Relaxed point defects in AlGeTe (R-3m)

Each is one defect in a periodic cell, named by the atoms that it adds and removes. Nearby atoms may have rearranged, and its site needn't be the most stable one. Unless it was free, the lattice is the bulk crystal's, which may come from another functional.

Mg in place of one Al atom (Al31Ge32MgTe32, charge -1), relaxed in r2SCAN+rVV10:
96
Lattice="8.1106 -4.6827 -11.8424 0 9.3654 -11.8424 8.1106 4.6827 11.8424" pbc="T T T"
Al 8.101 2.331 -20.651
Al 6.055 5.871 -20.649
Al 10.144 5.871 -20.648
Ge 8.107 2.361 -18.21
Ge 6.105 5.837 -18.208
Ge 10.114 5.84 -18.207
Ge 8.113 4.675 -17.322
Al 6.136 8.161 -14.875
Mg 8.122 4.662 -14.765
Te 8.116 -0.009 -13.641
Te 4.072 7.004 -13.637
Te 12.168 7.009 -13.64
Te 5.99 3.434 -13.506
Te 10.253 3.434 -13.5
Te 8.123 7.125 -13.507
Te 8.1 -2.33 -10.064
Te 8.1 4.692 -10.056
Te 2.021 8.201 -10.065
Te 14.179 8.201 -10.065
Te 6.072 1.174 -10.043
Te 10.127 1.172 -10.045
Te 4.037 4.694 -10.045
Te 12.16 4.696 -10.046
Te 6.067 8.208 -10.045
Te 10.133 8.206 -10.044
Al 4.05 -0.008 -8.778
Al 8.099 0 -8.779
Al 12.152 -0.009 -8.786
Al 2.005 3.532 -8.779
Al 6.069 3.522 -8.787
Al 10.128 3.52 -8.788
Al 14.195 3.531 -8.786
Al 4.038 7.037 -8.778
Al 8.099 7.035 -8.788
Al 12.161 7.038 -8.779
Al 6.057 10.548 -8.776
Al 10.144 10.547 -8.776
Ge 4.069 -0.019 -6.325
Ge 8.109 -0.015 -6.33
Ge 12.155 -0.018 -6.334
Ge 2.02 3.527 -6.326
Ge 6.08 3.51 -6.335
Ge 10.138 3.509 -6.336
Ge 14.199 3.522 -6.334
Ge 4.04 7.031 -6.328
Ge 8.109 7.022 -6.336
Ge 12.175 7.028 -6.33
Ge 6.064 10.53 -6.324
Ge 10.158 10.529 -6.323
Ge 6.094 -1.202 -5.495
Ge 10.132 -1.197 -5.5
Ge 4.048 2.332 -5.525
Ge 8.111 2.332 -5.515
Ge 12.174 2.33 -5.528
Ge 2.008 5.869 -5.496
Ge 6.076 5.855 -5.515
Ge 10.144 5.853 -5.514
Ge 14.21 5.864 -5.502
Ge 4.028 9.369 -5.494
Ge 8.112 9.369 -5.524
Ge 12.195 9.366 -5.495
Al 4.07 2.328 -3.076
Al 8.123 2.327 -3.062
Al 12.174 2.327 -3.079
Al 6.089 5.84 -3.061
Al 10.15 5.835 -3.061
Al 8.121 9.343 -3.074
Al 10.106 -1.2 -3.037
Al 2.042 5.883 -3.032
Al 14.194 5.88 -3.039
Al 4.027 9.322 -3.031
Al 12.212 9.321 -3.033
Te 2.04 1.157 -1.803
Te 6.083 1.169 -1.816
Te 10.162 1.168 -1.815
Te 14.202 1.157 -1.804
Te 12.174 4.649 -1.813
Te 4.067 4.651 -1.813
Te 8.116 4.67 -1.799
Te 6.107 8.185 -1.813
Te 10.133 8.18 -1.814
Te 8.121 11.687 -1.804
Te 8.102 9.359 1.748
Te 8.102 2.342 1.81
Te 4.058 2.353 1.751
Te 12.141 2.356 1.752
Te 6.067 5.863 1.801
Te 10.136 5.864 1.808
Al 8.099 4.692 3.061
Ge 8.11 4.678 5.51
Ge 6.082 3.508 6.337
Ge 10.141 3.507 6.337
Ge 8.111 7.02 6.335
Al 6.082 3.489 8.788
Al 10.161 3.489 8.788
Al 8.122 7.021 8.786

Mg in place of one Al atom (Al31Ge32MgTe32, atomic moments summing to 0.6 μB), relaxed in r2SCAN+rVV10:
96
Lattice="8.1106 -4.6827 -11.8424 0 9.3654 -11.8424 8.1106 4.6827 11.8424" pbc="T T T"
Al 8.101 2.332 -20.628
Al 6.053 5.872 -20.63
Al 10.146 5.87 -20.631
Ge 8.113 2.319 -18.166
Ge 6.063 5.858 -18.168
Ge 10.157 5.856 -18.17
Ge 8.114 4.68 -17.461
Mg 8.121 4.654 -14.847
Te 8.12 -0.015 -13.636
Te 6.01 3.443 -13.56
Te 10.233 3.443 -13.557
Te 4.071 7.002 -13.634
Te 12.174 7.004 -13.636
Te 8.123 7.096 -13.569
Te 8.101 4.69 -10.057
Te 8.1 -2.333 -10.02
Te 6.07 1.176 -10.043
Te 10.127 1.176 -10.046
Te 4.043 4.689 -10.045
Te 12.158 4.691 -10.046
Te 2.022 8.199 -10.02
Te 6.071 8.205 -10.044
Te 10.128 8.204 -10.043
Te 14.18 8.201 -10.019
Al 4.043 0.004 -8.78
Al 8.1 0.019 -8.774
Al 12.156 0.004 -8.785
Al 2.015 3.524 -8.779
Al 6.075 3.521 -8.784
Al 10.127 3.521 -8.785
Al 14.185 3.522 -8.783
Al 4.057 7.024 -8.772
Al 8.099 7.029 -8.784
Al 12.144 7.025 -8.772
Al 6.068 10.545 -8.778
Al 10.131 10.544 -8.777
Ge 4.053 -0.008 -6.325
Ge 8.109 -0.004 -6.321
Ge 12.166 -0.007 -6.331
Ge 2.024 3.508 -6.324
Ge 6.082 3.507 -6.329
Ge 10.139 3.507 -6.33
Ge 14.196 3.51 -6.329
Ge 4.059 7.016 -6.319
Ge 8.111 7.02 -6.329
Ge 12.163 7.019 -6.32
Ge 6.08 10.533 -6.323
Ge 10.14 10.535 -6.322
Ge 6.083 -1.173 -5.495
Ge 10.14 -1.172 -5.497
Ge 4.054 2.333 -5.509
Ge 8.112 2.338 -5.501
Ge 12.171 2.333 -5.51
Ge 2.036 5.845 -5.492
Ge 6.089 5.845 -5.499
Ge 10.136 5.846 -5.499
Ge 14.191 5.847 -5.494
Ge 4.061 9.353 -5.491
Ge 8.112 9.362 -5.508
Ge 12.164 9.356 -5.491
Al 4.071 2.32 -3.056
Al 12.176 2.32 -3.059
Al 8.124 9.342 -3.054
Al 6.12 -1.192 -3.029
Al 10.126 -1.191 -3.032
Al 8.124 2.324 -3.046
Al 6.096 5.833 -3.042
Al 10.147 5.829 -3.043
Al 2.053 5.856 -3.024
Al 14.19 5.854 -3.028
Al 4.053 9.322 -3.024
Al 12.189 9.323 -3.025
Te 2.039 1.152 -1.789
Te 6.086 1.164 -1.796
Te 10.16 1.162 -1.797
Te 14.205 1.152 -1.787
Te 4.073 4.643 -1.795
Te 12.172 4.645 -1.796
Te 8.118 4.663 -1.78
Te 6.113 8.179 -1.793
Te 10.132 8.174 -1.793
Te 8.123 11.687 -1.789
Te 8.101 2.346 1.803
Te 4.054 2.352 1.776
Te 12.144 2.354 1.778
Te 6.07 5.863 1.795
Te 10.129 5.864 1.8
Te 8.102 9.366 1.779
Al 8.097 4.692 3.062
Ge 8.107 4.679 5.514
Ge 6.083 3.508 6.344
Ge 10.136 3.51 6.344
Ge 8.11 7.017 6.343
Al 6.089 3.49 8.798
Al 10.156 3.49 8.799
Al 8.121 7.012 8.798

Mg in place of one Al atom (Al15Ge16MgTe16, atomic moments summing to 0.5 μB), loosely relaxed in HSE06:
48
Lattice="2.0277 -10.536 0 -10.1383 -3.512 0 0 -4.6827 -11.8424" pbc="T T T"
Te -4.071 -16.363 -10.058
Te -6.086 -12.84 -10.057
Te -2.038 -12.84 -10.053
Te -4.067 -9.327 -10.061
Te -8.121 -16.357 -10.021
Te -8.112 -9.334 -10.036
Te -0.005 -9.316 -10.047
Te -2.038 -5.82 -10.027
Al -8.109 -14.002 -8.799
Al -4.059 -14.021 -8.805
Al -0.017 -14.012 -8.798
Al -6.075 -10.509 -8.796
Al -2.035 -10.497 -8.807
Al -8.113 -6.996 -8.797
Al -4.073 -6.999 -8.796
Al 0 -6.981 -8.791
Ge -2.035 -10.526 -6.351
Ge -8.115 -14.036 -6.342
Ge -4.055 -14.042 -6.349
Ge -6.079 -10.531 -6.343
Ge -8.08 -7.006 -6.331
Ge -4.068 -7.015 -6.34
Ge 0.002 -7.043 -6.319
Ge -2.065 -3.488 -6.336
Ge -0.002 -4.667 -5.687
Ge -6.081 -15.204 -5.533
Ge -8.091 -11.706 -5.515
Ge -4.049 -11.708 -5.538
Ge -0.002 -11.688 -5.529
Ge -6.071 -8.205 -5.509
Ge -2.04 -8.194 -5.531
Ge -4.067 -4.687 -5.515
Al -4.04 -11.734 -3.087
Al 0.016 -11.714 -3.06
Al -2.033 -8.19 -3.066
Al -8.133 -4.715 -3.068
Al -8.078 -11.714 -3.046
Al -6.076 -8.242 -3.042
Al -4.059 -4.727 -3.048
Mg 0.002 -4.719 -3.036
Te 0.004 -9.362 -1.851
Te -6.042 -12.915 -1.849
Te -8.012 -9.44 -1.766
Te -4.022 -9.412 -1.843
Te -6.105 -5.885 -1.836
Te -2.12 -5.926 -1.77
Te -4.045 -2.366 -1.839
Te -0.004 -2.269 -1.786

Mg in place of one Al atom (Al15Ge16MgTe16, charge +1), loosely relaxed in HSE06:
48
Lattice="2.0277 -10.536 0 -10.1383 -3.512 0 0 -4.6827 -11.8424" pbc="T T T"
Te -8.121 -16.353 -9.966
Te -4.072 -16.365 -10.006
Te -6.085 -12.836 -10.039
Te -2.032 -12.837 -10.025
Te -8.117 -9.336 -9.962
Te -4.067 -9.328 -10.049
Te -0.004 -9.292 -9.972
Te -2.036 -5.821 -9.969
Al -8.099 -13.989 -8.768
Al -4.06 -14.01 -8.788
Al -0.019 -14.007 -8.77
Al -6.059 -10.515 -8.769
Al -2.048 -10.495 -8.785
Al -8.118 -6.992 -8.752
Al -4.077 -7.013 -8.768
Al -0.006 -6.957 -8.721
Ge -8.111 -14.044 -6.308
Ge -4.057 -14.029 -6.334
Ge -6.059 -10.542 -6.31
Ge -2.05 -10.529 -6.328
Ge -8.049 -7.001 -6.263
Ge -4.068 -7.018 -6.31
Ge -2.099 -3.479 -6.287
Ge 0.004 -7.069 -6.215
Ge -0.006 -4.656 -5.834
Ge -6.07 -15.188 -5.505
Ge -8.061 -11.719 -5.481
Ge -4.042 -11.715 -5.487
Ge -0.011 -11.671 -5.512
Ge -6.05 -8.225 -5.47
Ge -2.062 -8.21 -5.49
Ge -4.093 -4.694 -5.488
Mg 0.011 -4.756 -3.111
Al -8.068 -11.743 -3.004
Al -4.039 -11.747 -3.033
Al 0.002 -11.727 -3.036
Al -6.061 -8.249 -2.999
Al -2.039 -8.216 -3.018
Al -8.113 -4.719 -3.035
Al -4.064 -4.728 -3.015
Te -6.039 -12.933 -1.798
Te -8.032 -9.442 -1.786
Te -4.025 -9.427 -1.791
Te 0.006 -9.382 -1.822
Te -6.099 -5.893 -1.8
Te -2.09 -5.918 -1.794
Te -4.042 -2.377 -1.796
Te -0.003 -2.32 -1.841
